Relaxed structures from a DFT study of Mo(OH) adsorbed on Si-terminated hexagonal MoSi2(10-11)

They can include metastable forms and reference structures, such as a clean host or a free molecule. Learned potentials proposed many of the starting structures, and made any amorphous part.

A slab (HMo19OSi42), relaxed in rev-vdW-DF2 with the first 27 atoms held:
63
Lattice="10.3614 0 0 -1.1248 10.3002 0 0 0 22.5" pbc="T T F"
Si 4.466 0.665 6
Si 9.451 2.389 6.018
Si 7.545 4.098 6
Si 2.169 5.822 6.018
Si 0.262 7.532 6
Si 5.248 9.255 6.018
Si 1.502 1.751 6.596
Si 4.58 5.184 6.596
Si 7.659 8.617 6.596
Si 7.383 1.099 7.139
Mo 5.476 2.832 7.148
Si 0.1 4.532 7.139
Mo 8.555 6.265 7.148
Si 3.179 7.965 7.139
Mo 1.273 9.699 7.148
Mo 9.818 0.487 7.717
Mo 2.536 3.92 7.717
Mo 5.614 7.354 7.717
Si 3.408 1.566 8.296
Mo 8.417 3.292 8.287
Si 6.487 4.999 8.296
Mo 1.134 6.726 8.287
Si -0.796 8.433 8.296
Mo 4.213 10.159 8.287
Si 0.491 2.657 8.839
Si 3.57 6.09 8.839
Si 6.649 9.524 8.839
Si 1.367 0.37 9.38
Si 6.368 2.11 9.422
Si 4.468 3.807 9.376
Si 9.448 5.501 9.414
Si 7.551 7.228 9.372
Si 2.159 8.979 9.399
Si 4.528 8.342 10.029
Si 8.779 1.454 10.083
Si 1.495 4.909 10.088
Mo 2.341 2.558 10.487
Mo 5.421 6.008 10.499
Si 0.048 7.638 10.523
Si 4.273 0.833 10.576
Si 7.36 4.271 10.568
Mo 8.506 9.375 10.579
Mo 6.68 0.211 11.123
Mo 2.505 7.082 11.124
Mo 9.802 3.597 11.174
Mo 5.256 3.062 11.609
Mo 8.336 6.436 11.609
Mo 1.126 9.861 11.614
Si 6.373 8.149 11.768
Si 0.353 1.242 11.858
Si 3.365 4.713 11.884
Si 7.634 2.447 12.241
Si 3.526 9.26 12.228
Si 0.388 5.689 12.28
Si 8.644 0.177 12.776
Si 3.24 1.706 12.829
Si 6.286 5.142 12.813
Si 1.52 3.422 12.869
Si 4.519 6.897 12.867
Mo 0.353 7.975 13.166
Si 8.313 8.349 13.268
O 1.052 8.113 14.905
H 1.694 8.814 15.131

A slab (HMo19OSi42), relaxed in rev-vdW-DF2 with the first 27 atoms held:
63
Lattice="10.3614 0 0 -1.1248 10.3002 0 0 0 22.5" pbc="T T F"
Si 4.466 0.665 6
Si 9.451 2.389 6.018
Si 7.545 4.098 6
Si 2.169 5.822 6.018
Si 0.262 7.532 6
Si 5.248 9.255 6.018
Si 1.502 1.751 6.596
Si 4.58 5.184 6.596
Si 7.659 8.617 6.596
Si 7.383 1.099 7.139
Mo 5.476 2.832 7.148
Si 0.1 4.532 7.139
Mo 8.555 6.265 7.148
Si 3.179 7.965 7.139
Mo 1.273 9.699 7.148
Mo 9.818 0.487 7.717
Mo 2.536 3.92 7.717
Mo 5.614 7.354 7.717
Si 3.408 1.566 8.296
Mo 8.417 3.292 8.287
Si 6.487 4.999 8.296
Mo 1.134 6.726 8.287
Si -0.796 8.433 8.296
Mo 4.213 10.159 8.287
Si 0.491 2.657 8.839
Si 3.57 6.09 8.839
Si 6.649 9.524 8.839
Si 1.392 0.38 9.378
Si 6.388 2.091 9.409
Si 4.479 3.788 9.381
Si 9.425 5.532 9.422
Si 7.542 7.239 9.37
Si 2.163 8.962 9.399
Si 8.785 1.479 10.081
Si 1.451 4.909 10.078
Si 4.573 8.342 10.069
Mo 5.417 5.968 10.484
Mo 8.496 9.42 10.483
Si 4.287 0.809 10.55
Mo 2.394 2.572 10.55
Si 7.366 4.254 10.6
Si 0.044 7.672 10.557
Mo 6.706 0.193 11.169
Mo 9.804 3.619 11.196
Mo 2.482 7.104 11.152
Mo 8.328 6.473 11.604
Mo 1.037 9.851 11.595
Mo 5.284 3.028 11.666
Si 3.386 4.826 11.652
Si 0.26 1.214 11.852
Si 6.47 8.133 11.857
Si 7.678 2.392 12.244
Si 3.49 9.265 12.22
Si 0.347 5.907 12.277
Si 6.315 5.182 12.844
Si 4.562 6.877 12.848
Si 9.34 8.569 12.815
Si 8.767 0.013 12.872
Si 3.067 1.351 12.895
Si 1.282 3.527 12.879
Mo 3.564 3.489 13.667
O 4.167 3.901 15.417
H 4.343 3.298 16.159

A slab (HMo19OSi42), relaxed in rev-vdW-DF2 with the first 27 atoms held:
63
Lattice="10.3614 0 0 -1.1248 10.3002 0 0 0 22.5" pbc="T T F"
Si 4.466 0.665 6
Si 9.451 2.389 6.018
Si 7.545 4.098 6
Si 2.169 5.822 6.018
Si 0.262 7.532 6
Si 5.248 9.255 6.018
Si 1.502 1.751 6.596
Si 4.58 5.184 6.596
Si 7.659 8.617 6.596
Si 7.383 1.099 7.139
Mo 5.476 2.832 7.148
Si 0.1 4.532 7.139
Mo 8.555 6.265 7.148
Si 3.179 7.965 7.139
Mo 1.273 9.699 7.148
Mo 9.818 0.487 7.717
Mo 2.536 3.92 7.717
Mo 5.614 7.354 7.717
Si 3.408 1.566 8.296
Mo 8.417 3.292 8.287
Si 6.487 4.999 8.296
Mo 1.134 6.726 8.287
Si -0.796 8.433 8.296
Mo 4.213 10.159 8.287
Si 0.491 2.657 8.839
Si 3.57 6.09 8.839
Si 6.649 9.524 8.839
Si 1.395 0.371 9.367
Si 6.367 2.104 9.434
Si 4.467 3.808 9.372
Si 9.429 5.543 9.421
Si 7.547 7.243 9.38
Si 2.165 8.962 9.413
Si 8.767 1.496 10.12
Si 1.468 4.914 10.087
Si 4.575 8.337 10.072
Mo 2.322 2.555 10.505
Mo 5.439 5.988 10.46
Mo 8.501 9.437 10.487
Si 4.298 0.831 10.563
Si 7.351 4.249 10.607
Si 0.084 7.695 10.596
Mo 6.718 0.155 11.173
Mo 9.764 3.64 11.183
Mo 2.518 7.046 11.169
Mo 5.242 3.078 11.615
Mo 8.345 6.508 11.63
Mo 1.1 9.875 11.579
Si 3.341 4.681 11.837
Si 6.482 8.147 11.828
Si 0.415 1.215 11.872
Si 0.404 5.826 12.25
Si 3.493 9.256 12.218
Si 7.577 2.395 12.361
Si 3.305 1.678 12.765
Si 6.315 5.182 12.816
Si 4.532 6.818 12.8
Si 9.405 8.636 12.808
Si 8.762 0.148 12.855
Si 1.359 3.418 12.893
Mo 9.584 2.354 13.728
O 9.42 2.61 15.599
H 9.399 1.961 16.321

A slab (HMo19OSi42), relaxed in rev-vdW-DF2 with the first 27 atoms held:
63
Lattice="10.3614 0 0 -1.1248 10.3002 0 0 0 22.5" pbc="T T F"
Si 4.466 0.665 6
Si 9.451 2.389 6.018
Si 7.545 4.098 6
Si 2.169 5.822 6.018
Si 0.262 7.532 6
Si 5.248 9.255 6.018
Si 1.502 1.751 6.596
Si 4.58 5.184 6.596
Si 7.659 8.617 6.596
Si 7.383 1.099 7.139
Mo 5.476 2.832 7.148
Si 0.1 4.532 7.139
Mo 8.555 6.265 7.148
Si 3.179 7.965 7.139
Mo 1.273 9.699 7.148
Mo 9.818 0.487 7.717
Mo 2.536 3.92 7.717
Mo 5.614 7.354 7.717
Si 3.408 1.566 8.296
Mo 8.417 3.292 8.287
Si 6.487 4.999 8.296
Mo 1.134 6.726 8.287
Si -0.796 8.433 8.296
Mo 4.213 10.159 8.287
Si 0.491 2.657 8.839
Si 3.57 6.09 8.839
Si 6.649 9.524 8.839
Si 1.398 0.355 9.382
Si 6.347 2.095 9.422
Si 4.463 3.804 9.37
Si 9.445 5.528 9.397
Si 7.55 7.247 9.377
Si 2.186 8.958 9.409
Si 8.735 1.475 10.079
Si 1.494 4.908 10.069
Si 4.583 8.347 10.082
Mo 2.337 2.534 10.488
Mo 5.415 5.986 10.485
Si 0.084 7.675 10.546
Mo 8.551 9.434 10.546
Si 4.29 0.818 10.605
Si 7.326 4.238 10.554
Mo 6.732 0.185 11.205
Mo 9.764 3.674 11.154
Mo 2.5 7.06 11.166
Mo 5.251 3.038 11.607
Mo 8.318 6.415 11.593
Si 0.307 1.401 11.655
Mo 1.072 9.898 11.673
Si 3.397 4.706 11.855
Si 6.42 8.078 11.852
Si 0.41 5.839 12.22
Si 3.473 9.254 12.249
Si 7.634 2.482 12.276
Si 3.223 1.763 12.846
Si 1.479 3.463 12.842
Si 6.261 5.136 12.816
Si 8.599 0.087 12.873
Si 4.561 6.882 12.875
Si 9.228 8.21 12.887
Mo 0.519 0.053 13.667
O 1.018 0.471 15.444
H 1.923 0.551 15.793
